Relaxed structures from a DFT study of As on B's site in Al7BN8 (Cm)

They can include metastable forms and reference structures, such as a clean host or a free molecule. Learned potentials proposed many of the starting structures, and made any amorphous part.

A periodic cell (Al105AsB14N120, charge -1, atomic moments summing to 0.6 μB), relaxed in r2SCAN:
240
Lattice="9.7746 -9.1373 5.2844 -9.7746 -9.1373 -5.2844 4.8652 -9.1373 -10.5552" pbc="T T T"
N -1.522 -20.582 -13.549
N -1.785 -16.518 -13.255
Al -4.937 -16.664 -13.178
Al -0.002 -22.839 -13.133
Al 0.047 -13.69 -13.127
As -2.463 -18.272 -12.617
N 0.891 -21.379 -12.257
N 0.529 -18.322 -12.284
N -4.26 -15.216 -12.272
N 0.822 -15.217 -12.277
Al -2.421 -15.107 -12.239
N 3 -21.34 -10.659
N 2.985 -15.227 -10.672
N -1.923 -12.185 -10.674
Al -4.919 -15.225 -10.55
Al -0.026 -12.188 -10.552
N 3.11 -24.37 -10.54
Al 0.119 -21.329 -10.537
Al -0.017 -18.291 -10.471
N 3.101 -18.286 -10.541
N -1.774 -15.229 -10.518
Al 0.111 -15.236 -10.523
Al 4.881 -15.225 -10.544
N 3.121 -12.19 -10.532
Al 4.861 -9.15 -10.549
N -1.801 -18.272 -10.106
Al 2.463 -10.703 -9.652
N 5.469 -25.907 -9.644
Al 2.471 -22.882 -9.645
N 5.49 -22.83 -9.63
N 0.639 -19.816 -9.618
Al 2.497 -19.788 -9.639
N 5.479 -19.824 -9.631
N 0.639 -16.758 -9.624
Al 2.496 -16.782 -9.642
N -4.304 -16.71 -9.616
N 5.473 -16.737 -9.63
N -4.286 -13.731 -9.635
Al -2.405 -13.73 -9.625
N 0.599 -13.681 -9.63
Al 2.482 -13.681 -9.641
N 5.502 -13.729 -9.627
N 0.589 -10.69 -9.635
N 5.483 -10.653 -9.639
Al -2.413 -16.679 -9.524
Al 4.928 -22.842 -7.857
Al 0.05 -19.824 -7.856
Al 4.936 -19.79 -7.852
Al 4.934 -16.785 -7.85
Al 0.054 -16.735 -7.856
Al -4.828 -13.695 -7.852
Al 0.056 -13.721 -7.85
Al 4.95 -13.716 -7.854
Al -4.825 -10.68 -7.859
Al 0.065 -10.654 -7.852
Al 4.876 -10.716 -7.885
N 3.012 -22.965 -7.803
N 7.903 -22.648 -7.787
N 7.906 -19.927 -7.794
Al 9.823 -19.809 -7.847
N 3.026 -19.676 -7.796
N 3.023 -16.887 -7.795
N 7.904 -16.702 -7.796
Al 9.816 -16.75 -7.85
N -1.855 -13.82 -7.787
N 3.03 -13.588 -7.797
N -6.74 -10.782 -7.844
N 2.99 -10.809 -7.804
N -1.852 -10.542 -7.795
N 2.962 -7.455 -7.816
N -1.866 -16.557 -7.704
N 7.87 -14.049 -7.74
N 0.64 -21.331 -6.984
Al 2.477 -21.32 -6.984
N 5.687 -21.318 -7.013
B 7.332 -21.306 -7.009
N 10.417 -21.319 -6.983
N 0.796 -18.28 -7.017
B 2.435 -18.276 -7.002
N 5.524 -18.291 -6.983
Al 7.362 -18.304 -6.969
N 10.578 -18.28 -7.005
N 5.666 -15.267 -7.006
B 7.325 -15.297 -7.01
N -4.082 -15.224 -6.996
B -2.435 -15.232 -6.956
N 0.65 -15.229 -6.981
Al 2.491 -15.236 -6.977
N 10.405 -15.232 -6.995
Al 7.391 -12.382 -6.998
B -7.317 -12.22 -7.032
N -4.24 -12.186 -6.987
Al -2.401 -12.184 -6.968
N 0.81 -12.192 -7.01
B 2.431 -12.19 -7
N 5.545 -12.184 -6.996
N -4.061 -9.139 -7.029
B -2.427 -9.14 -7.006
N 0.662 -9.14 -6.997
Al 2.504 -9.135 -6.979
N 5.382 -9.087 -7.024
N -6.817 -12.219 -5.561
N 2.962 -18.277 -5.407
N 12.732 -18.281 -5.385
N 7.844 -15.268 -5.366
N -1.918 -15.214 -5.358
N 2.972 -12.185 -5.401
N -1.872 -9.129 -5.418
N 2.954 -6.1 -5.408
N 3.122 -21.327 -5.264
Al 5 -21.325 -5.253
Al 0.11 -18.277 -5.258
Al 4.862 -18.286 -5.27
Al 9.871 -18.284 -5.252
Al -0.019 -15.228 -5.267
N 3.127 -15.238 -5.251
Al 5.003 -15.246 -5.253
Al 9.739 -15.24 -5.279
Al -4.924 -12.162 -5.255
N -1.735 -12.198 -5.255
Al 0.129 -12.196 -5.253
Al 4.874 -12.187 -5.28
N 8.005 -12.199 -5.254
N -6.618 -9.156 -5.272
Al -4.732 -9.147 -5.268
Al 0.012 -9.139 -5.28
Al 0.11 -6.094 -5.254
N 7.999 -18.294 -5.244
N 3.09 -9.137 -5.23
Al 4.961 -9.128 -5.197
Al -7.288 -7.618 -4.462
N 0.598 -19.826 -4.366
Al 2.48 -19.832 -4.38
N 5.489 -19.781 -4.354
Al 7.367 -19.779 -4.351
Al -2.401 -16.783 -4.359
N 5.483 -16.792 -4.352
Al 7.365 -16.805 -4.351
N 0.601 -16.732 -4.356
Al 2.482 -16.727 -4.367
N 10.356 -16.737 -4.36
Al 12.224 -16.72 -4.379
N 0.622 -13.737 -4.355
Al 2.496 -13.742 -4.373
N 5.489 -13.689 -4.361
Al 7.373 -13.701 -4.354
Al -7.256 -10.721 -4.432
N -4.168 -10.669 -4.421
Al -2.333 -10.684 -4.392
Al 2.479 -10.637 -4.356
N -4.244 -7.593 -4.382
Al -2.373 -7.597 -4.378
N 0.598 -4.55 -4.362
Al 2.478 -4.546 -4.38
N -4.297 -13.676 -4.349
Al -2.412 -13.662 -4.347
N 10.364 -13.747 -4.35
N 5.475 -10.698 -4.347
Al 7.367 -10.742 -4.263
N 0.6 -10.644 -4.349
N 0.593 -7.638 -4.346
Al 2.471 -7.643 -4.347
Al -4.719 -10.802 -2.657
Al 0.068 -16.772 -2.577
Al 4.949 -16.751 -2.579
Al 9.838 -16.77 -2.576
Al 0.078 -13.699 -2.583
Al 4.955 -13.723 -2.581
Al 9.824 -13.699 -2.572
Al 0.063 -10.675 -2.569
Al 4.946 -10.657 -2.565
Al -4.754 -7.587 -2.605
Al 0.051 -7.616 -2.567
Al 4.94 -7.62 -2.552
Al 0.063 -4.592 -2.585
N 3.03 -4.479 -2.562
N -1.85 -16.886 -2.515
N 7.921 -16.889 -2.514
N 3.033 -16.633 -2.527
N 3.038 -13.827 -2.535
N -1.824 -13.596 -2.517
N 7.913 -13.601 -2.508
N -1.848 -10.784 -2.52
N 3.032 -10.541 -2.515
N 3.026 -7.747 -2.506
N -1.873 -7.511 -2.513
N -1.852 -4.706 -2.517
N 7.904 -10.863 -2.43
N 0.799 -3.058 -1.763
N 0.659 -18.283 -1.711
Al 2.505 -18.294 -1.717
Al -2.397 -15.231 -1.712
N 0.821 -15.232 -1.745
B 2.457 -15.221 -1.733
N 5.541 -15.237 -1.722
Al 7.381 -15.243 -1.699
N 10.565 -15.229 -1.725
B 12.185 -15.227 -1.719
B -2.41 -12.232 -1.691
N 0.663 -12.189 -1.713
Al 2.502 -12.187 -1.704
N 5.691 -12.197 -1.722
B 7.337 -12.187 -1.684
Al -2.441 -9.162 -1.702
N 0.819 -9.145 -1.731
B 2.449 -9.139 -1.709
N 5.541 -9.142 -1.712
Al 7.385 -9.141 -1.702
B -2.425 -6.084 -1.702
N 0.65 -6.101 -1.714
Al 2.493 -6.093 -1.695
Al -2.381 -3.052 -1.702
N 2.983 -15.213 -0.177
N 7.848 -12.205 -0.08
N 2.981 -9.143 -0.119
Al 0.119 -15.223 0.006
Al 4.883 -15.239 -0.007
N 8.013 -15.232 0.029
Al 0.015 -12.193 0.008
N 3.13 -12.185 0.025
Al 5.006 -12.19 0.03
Al 9.748 -12.191 0.013
Al 0.118 -9.143 0.02
Al 4.881 -9.138 0.006
N 8.008 -9.14 0.036
N 3.124 -6.091 0.036
Al 5 -6.085 0.039
Al 0.14 -3.062 0.007
Al 7.366 -13.756 0.931
Al 2.503 -13.68 0.912
N 5.48 -13.744 0.931
Al 2.494 -10.692 0.916
N 5.49 -10.64 0.928
Al 7.374 -10.633 0.923
Al 2.493 -7.59 0.921
N 5.493 -7.642 0.927
Al 2.531 -4.564 0.94
Al 9.842 -10.656 2.7
N 7.923 -10.538 2.765
B 7.341 -9.142 3.565

A periodic cell (Al105AsB14N120, charge +1, atomic moments summing to 0.7 μB), relaxed in r2SCAN:
240
Lattice="9.7746 -9.1373 5.2844 -9.7746 -9.1373 -5.2844 4.8652 -9.1373 -10.5552" pbc="T T T"
N -1.76 -20.001 -13.242
Al -4.895 -16.684 -13.163
N -1.761 -16.551 -13.241
Al 0.055 -22.878 -13.133
Al 0.055 -13.671 -13.133
N 0.824 -21.352 -12.277
As -2.351 -18.275 -12.302
N 0.569 -18.275 -12.277
N -4.244 -15.222 -12.271
N 0.824 -15.197 -12.276
Al -2.409 -15.093 -12.255
N 2.971 -21.329 -10.669
N 2.971 -15.22 -10.669
N -1.922 -12.174 -10.677
Al -4.914 -15.224 -10.553
Al -0.024 -12.176 -10.553
N 3.118 -24.369 -10.526
Al 0.117 -21.331 -10.527
Al 4.867 -21.322 -10.548
Al 0.054 -18.275 -10.49
N 3.096 -18.275 -10.533
N -1.77 -15.228 -10.532
Al 0.117 -15.218 -10.526
Al 4.867 -15.227 -10.548
N 3.118 -12.18 -10.526
Al 4.861 -9.137 -10.549
N -1.861 -18.275 -10.42
N 5.488 -25.91 -9.628
Al 2.476 -22.88 -9.638
N 5.487 -22.82 -9.628
N 0.616 -19.795 -9.617
Al 2.497 -19.778 -9.631
N 5.472 -19.82 -9.631
N 0.616 -16.755 -9.617
Al 2.496 -16.771 -9.631
N -4.291 -16.725 -9.628
Al -2.417 -16.66 -9.553
N 5.472 -16.729 -9.631
N -4.28 -13.734 -9.64
Al -2.4 -13.72 -9.634
N 0.594 -13.672 -9.628
Al 2.476 -13.669 -9.637
N 5.486 -13.729 -9.627
N 0.59 -10.682 -9.632
Al 2.461 -10.691 -9.649
N 5.489 -10.639 -9.628
Al 4.936 -22.839 -7.853
Al -4.822 -13.698 -7.862
Al 4.936 -13.711 -7.852
Al -4.818 -10.673 -7.864
Al 4.88 -10.729 -7.879
Al 0.054 -10.648 -7.854
N 3.023 -22.97 -7.794
N 7.912 -22.641 -7.794
N 7.907 -19.906 -7.795
Al 0.071 -19.816 -7.836
Al 4.941 -19.782 -7.849
Al 9.825 -19.801 -7.847
N 3.027 -19.673 -7.79
N 3.027 -16.877 -7.79
Al 4.941 -16.768 -7.849
Al 0.071 -16.734 -7.836
Al 9.826 -16.748 -7.847
N -1.85 -16.609 -7.753
N 7.907 -16.644 -7.795
N 7.912 -13.909 -7.794
N -1.855 -13.832 -7.793
Al 0.06 -13.716 -7.849
N 3.023 -13.58 -7.794
N -6.736 -10.789 -7.804
N 2.998 -10.791 -7.799
N -1.859 -10.534 -7.799
N 2.998 -7.483 -7.799
N 0.652 -21.327 -6.981
Al 2.491 -21.321 -6.973
N 5.693 -21.311 -7.009
B 7.329 -21.288 -7
N 10.419 -21.308 -6.98
N 0.811 -18.275 -7.007
B 2.444 -18.275 -6.988
N 5.528 -18.275 -6.986
Al 7.367 -18.275 -6.972
N 10.581 -18.275 -7.001
B 7.329 -15.262 -7
N -4.071 -15.228 -7.009
B -2.437 -15.223 -6.971
N 0.652 -15.222 -6.98
Al 2.491 -15.229 -6.973
N 5.693 -15.238 -7.009
N 10.419 -15.241 -6.981
Al 7.365 -12.32 -6.971
B -7.317 -12.204 -7.02
N -4.23 -12.188 -7.006
Al -2.392 -12.182 -6.983
N 0.805 -12.182 -7.009
B 2.426 -12.188 -6.992
N 5.53 -12.19 -6.986
N -4.071 -9.137 -7.023
B -2.439 -9.137 -7.003
N 0.642 -9.137 -6.991
Al 2.474 -9.137 -6.978
N 5.52 -9.137 -6.996
N -6.785 -12.219 -5.451
N 2.969 -18.274 -5.394
N 12.739 -18.274 -5.382
N -1.914 -15.225 -5.383
N 7.852 -15.238 -5.392
N 2.964 -12.177 -5.397
N -1.903 -9.137 -5.407
N 2.964 -6.097 -5.398
N 3.13 -21.323 -5.25
Al 5.006 -21.317 -5.251
Al 4.869 -18.274 -5.272
Al -0.013 -15.228 -5.266
N 3.13 -15.226 -5.25
Al 5.006 -15.232 -5.251
Al 9.75 -15.236 -5.269
Al -4.883 -12.193 -5.293
N -1.755 -12.192 -5.258
Al 0.116 -12.189 -5.253
Al 4.86 -12.187 -5.268
Al -4.745 -9.137 -5.267
Al -0.012 -9.137 -5.276
Al 0.116 -6.086 -5.253
Al 0.122 -18.275 -5.245
N 8.006 -18.275 -5.248
Al 9.878 -18.274 -5.249
N 8.005 -12.185 -5.248
N -6.636 -9.137 -5.245
N 3.083 -9.137 -5.238
Al 4.93 -9.137 -5.183
Al -7.276 -10.693 -4.464
Al -7.277 -7.581 -4.463
N 0.608 -19.824 -4.351
Al 2.489 -19.831 -4.364
N 5.489 -19.771 -4.355
Al 7.368 -19.761 -4.357
Al -2.395 -16.784 -4.353
N 5.489 -16.778 -4.355
Al 7.368 -16.788 -4.357
N 0.608 -16.726 -4.351
Al 2.49 -16.718 -4.363
Al 12.235 -16.72 -4.365
N -4.28 -13.682 -4.355
Al -2.396 -13.673 -4.358
N 0.607 -13.73 -4.353
Al 2.485 -13.736 -4.368
N 5.494 -13.678 -4.356
N -4.243 -10.689 -4.391
Al -2.371 -10.691 -4.385
Al 2.461 -10.635 -4.353
N -4.243 -7.585 -4.391
Al -2.371 -7.583 -4.385
Al 2.461 -7.638 -4.353
N 0.607 -4.544 -4.352
Al 2.485 -4.538 -4.368
N 10.364 -16.729 -4.347
Al 7.374 -13.692 -4.35
N 10.368 -13.74 -4.344
Al 7.358 -10.752 -4.268
N 5.484 -10.687 -4.343
N 0.586 -10.638 -4.349
N 0.587 -7.636 -4.349
Al 0.075 -16.764 -2.573
Al 9.829 -16.763 -2.569
Al 4.956 -16.737 -2.579
Al 0.072 -13.693 -2.577
Al 4.953 -13.713 -2.578
Al 9.835 -13.696 -2.565
Al -4.721 -10.719 -2.617
Al 0.055 -10.67 -2.57
Al 4.94 -10.652 -2.556
Al -4.721 -7.556 -2.617
Al 0.055 -7.604 -2.57
Al 4.94 -7.622 -2.557
Al 0.071 -4.581 -2.577
N -1.842 -16.879 -2.512
N 7.916 -16.877 -2.514
N 3.039 -16.622 -2.519
N 3.035 -13.819 -2.532
N -1.843 -13.583 -2.514
N 7.919 -13.579 -2.509
N -1.87 -10.783 -2.517
N 7.924 -10.803 -2.469
N 3.028 -10.532 -2.519
N 3.028 -7.742 -2.519
N -1.87 -7.491 -2.518
N -1.843 -4.691 -2.514
N 3.035 -4.456 -2.532
N 0.666 -18.275 -1.704
Al 2.508 -18.274 -1.709
Al -2.381 -15.234 -1.699
N 0.823 -15.225 -1.736
B 2.457 -15.208 -1.736
N 5.545 -15.223 -1.721
Al 7.383 -15.229 -1.699
N 10.579 -15.229 -1.724
B 12.201 -15.224 -1.708
B -2.422 -12.207 -1.705
N 0.653 -12.18 -1.712
Al 2.493 -12.179 -1.703
N 5.703 -12.183 -1.724
B 7.337 -12.188 -1.687
Al -2.408 -9.137 -1.702
N 0.809 -9.137 -1.732
B 2.442 -9.137 -1.713
N 5.54 -9.137 -1.708
Al 7.382 -9.137 -1.675
B -2.422 -6.067 -1.705
N 0.653 -6.095 -1.712
Al 2.493 -6.095 -1.703
Al -2.381 -3.04 -1.699
N 0.823 -3.05 -1.736
N 2.989 -15.193 -0.166
N 7.86 -12.186 -0.098
N 2.976 -9.137 -0.122
Al 0.125 -15.22 0.017
Al 4.891 -15.219 -0.008
N 8.02 -15.219 0.027
N 3.135 -12.169 0.02
Al 5.011 -12.178 0.032
Al 9.761 -12.184 0.018
Al 0.119 -9.137 0.024
Al 4.877 -9.137 0.012
N 8.02 -9.137 0.044
N 3.135 -6.106 0.02
Al 5.011 -6.096 0.032
Al 0.126 -3.054 0.017
Al 2.503 -13.656 0.909
N 5.494 -13.73 0.93
Al 7.379 -13.738 0.927
Al 2.492 -10.684 0.916
N 5.498 -10.632 0.931
Al 7.38 -10.627 0.931
Al 2.491 -7.591 0.916
N 5.498 -7.642 0.93
Al 2.503 -4.619 0.909
Al 9.849 -10.648 2.711
N 7.932 -10.532 2.773
B 7.345 -9.137 3.57

A periodic cell (Al42AsB5N48), relaxed in r2SCAN:
96
Lattice="9.7657 0 0.0055 4.8829 -9.1373 0.0027 -0.0177 0 -10.5579" pbc="T T T"
Al 4.897 -9.134 -10.546
Al 9.899 -9.135 -10.532
Al 5.008 -6.076 -10.536
N 12.907 -6.092 -10.532
Al 9.896 -3.056 -10.535
N 8.029 -3.043 -10.535
N 3.125 -0.002 -10.5
Al 7.38 -7.563 -9.712
N 10.414 -7.585 -9.674
Al 12.272 -7.591 -9.668
Al 2.504 -1.591 -9.73
N 5.548 -1.544 -9.687
Al 7.397 -1.542 -9.673
N 5.497 -7.626 -9.624
Al 2.499 -4.61 -9.635
N 10.379 -4.594 -9.618
N 5.491 -4.537 -9.62
Al 7.376 -4.517 -9.631
N 10.384 -1.503 -9.623
N 3.224 -1.966 -8.092
N 8.056 -7.284 -8.01
Al 4.88 -7.559 -7.866
Al 9.899 -7.548 -7.901
Al 5.021 -1.611 -7.917
Al 9.773 -1.567 -7.863
N 12.749 -7.517 -7.8
N 3.027 -4.825 -7.78
Al 4.931 -4.572 -7.848
Al 9.827 -4.556 -7.845
N 7.922 -4.338 -7.778
N 7.874 -1.629 -7.803
N 5.47 -9.123 -6.985
As 7.43 -9.126 -7.026
N 5.537 -6.086 -6.986
N 10.609 -6.075 -6.988
B 12.218 -6.111 -6.995
Al 7.374 -5.945 -6.98
Al 2.501 -3.202 -6.999
N 5.743 -3.07 -6.99
B 7.344 -3.04 -6.995
N 10.428 -3.041 -6.984
N 5.438 -0.009 -7.009
Al 7.336 -0.006 -6.975
N 12.761 -6.105 -5.378
N 7.885 -3.032 -5.378
Al 4.884 -6.09 -5.267
N 3.128 -3.046 -5.261
Al 5.013 -3.044 -5.255
Al 9.772 -3.039 -5.265
Al 4.93 -9.129 -5.194
Al 9.813 -9.135 -5.207
N 12.832 -9.136 -5.229
N 8.008 -6.081 -5.247
Al 9.891 -6.087 -5.249
N 7.923 -9.121 -5.077
Al 2.502 -4.554 -4.369
N 5.504 -4.591 -4.356
Al 7.384 -4.577 -4.357
N 10.388 -4.539 -4.356
N 5.487 -7.586 -4.333
N 10.39 -7.614 -4.333
Al 12.258 -7.628 -4.338
Al 7.366 -7.524 -4.27
Al 2.487 -1.598 -4.286
N 5.509 -1.517 -4.336
Al 7.377 -1.506 -4.341
N 10.373 -1.538 -4.337
Al 4.958 -7.618 -2.551
Al 9.851 -7.589 -2.557
Al 4.965 -4.558 -2.58
Al 9.847 -4.573 -2.579
Al 4.968 -1.543 -2.561
Al 9.844 -1.511 -2.554
N 12.813 -7.745 -2.503
N 7.933 -7.453 -2.467
N 7.934 -4.677 -2.531
N 3.052 -4.461 -2.546
N 3.05 -1.677 -2.483
N 7.933 -1.39 -2.505
N 5.569 -9.134 -1.707
N 10.594 -9.133 -1.736
B 12.242 -9.135 -1.713
N 5.715 -6.081 -1.731
B 7.365 -6.063 -1.706
N 10.444 -6.075 -1.71
Al 12.282 -6.087 -1.696
B 2.481 -3.075 -1.724
N 5.56 -3.056 -1.713
Al 7.397 -3.045 -1.696
N 10.595 -3.049 -1.735
Al 2.526 0.001 -1.69
N 7.876 -6.039 -0.169
N 2.99 -3.103 -0.204
N 12.791 -9.134 -0.13
Al 9.779 -6.081 0.002
Al 4.891 -3.047 0.001

A periodic cell (Al42AsB5N48), relaxed in r2SCAN:
96
Lattice="9.7657 0 0.0055 4.8829 -9.1373 0.0027 -0.0177 0 -10.5579" pbc="T T T"
Al 4.982 -6.072 -10.549
N 12.881 -6.101 -10.527
Al 9.865 -3.065 -10.546
N 7.998 -3.038 -10.53
Al 7.346 -7.596 -9.78
Al 2.464 -1.543 -9.782
N 5.471 -7.632 -9.661
N 10.373 -7.596 -9.654
Al 12.239 -7.597 -9.671
N 5.49 -1.54 -9.657
Al 7.356 -1.542 -9.675
N 10.355 -1.504 -9.657
Al 2.47 -4.627 -9.636
N 10.357 -4.598 -9.62
N 5.475 -4.539 -9.623
Al 7.353 -4.512 -9.633
N 7.96 -7.55 -7.997
N 3.079 -1.59 -7.998
Al 4.855 -7.564 -7.91
Al 9.886 -7.59 -7.873
Al 4.937 -4.587 -7.855
Al 9.82 -4.55 -7.852
Al 9.737 -1.572 -7.907
Al 5.004 -1.547 -7.876
N 12.728 -7.497 -7.804
N 3.023 -4.733 -7.792
N 7.907 -4.406 -7.788
N 7.843 -1.642 -7.807
N 5.487 -9.136 -7.085
N 5.533 -6.111 -7.013
N 10.579 -6.071 -7.004
B 12.207 -6.082 -6.993
Al 7.371 -6.035 -6.988
Al 2.488 -3.103 -6.99
N 5.697 -3.065 -7.007
B 7.325 -3.058 -6.996
N 10.416 -3.025 -7.009
As 2.534 0 -6.989
Al 7.323 -0.001 -6.956
N 5.429 0.001 -6.923
N 12.769 -6.085 -5.412
N 7.886 -3.054 -5.415
Al 4.894 -6.093 -5.282
N 8.015 -6.12 -5.259
N 3.133 -3.019 -5.261
Al 9.777 -3.044 -5.279
Al 9.904 -6.093 -5.243
Al 5.022 -3.045 -5.245
Al 0.097 0 -5.231
N 8.002 -0.001 -5.246
Al 4.92 -0.001 -5.074
N 5.506 -7.588 -4.361
N 5.509 -4.602 -4.367
Al 7.392 -4.594 -4.368
Al 2.51 -4.545 -4.37
N 10.392 -4.535 -4.363
N 10.39 -1.549 -4.357
N 3.249 0 -4.38
N 10.463 -7.574 -4.322
Al 12.299 -7.624 -4.346
N 5.582 -1.563 -4.324
Al 7.418 -1.515 -4.348
Al 7.394 -7.524 -4.184
Al 2.512 -1.614 -4.187
Al 4.971 -7.616 -2.569
Al 9.825 -7.588 -2.577
Al 4.964 -4.558 -2.583
Al 9.846 -4.579 -2.58
Al 4.942 -1.549 -2.579
Al 9.856 -1.521 -2.565
N 12.829 -7.75 -2.505
N 7.933 -4.65 -2.534
N 3.053 -4.49 -2.536
N 7.949 -1.39 -2.507
N 7.917 -7.336 -2.386
N 3.033 -1.803 -2.39
Al 2.554 -0.001 -1.808
N 5.582 -9.136 -1.74
N 5.7 -6.069 -1.727
N 10.438 -6.083 -1.704
Al 12.273 -6.106 -1.704
B 7.361 -6.048 -1.682
B 2.478 -3.092 -1.685
N 5.555 -3.053 -1.706
N 10.584 -3.066 -1.723
Al 7.39 -3.033 -1.707
N 5.704 0.001 -1.749
B 7.352 -0.001 -1.735
N 7.866 -6.02 -0.119
N 2.982 -3.119 -0.122
N 7.878 -0.001 -0.133
Al 9.764 -6.084 -0.001
Al 4.881 -3.054 -0.004
Al 0.011 0 -0.035
N 3.13 -0.001 -0.02
Al 5.006 0 -0.001
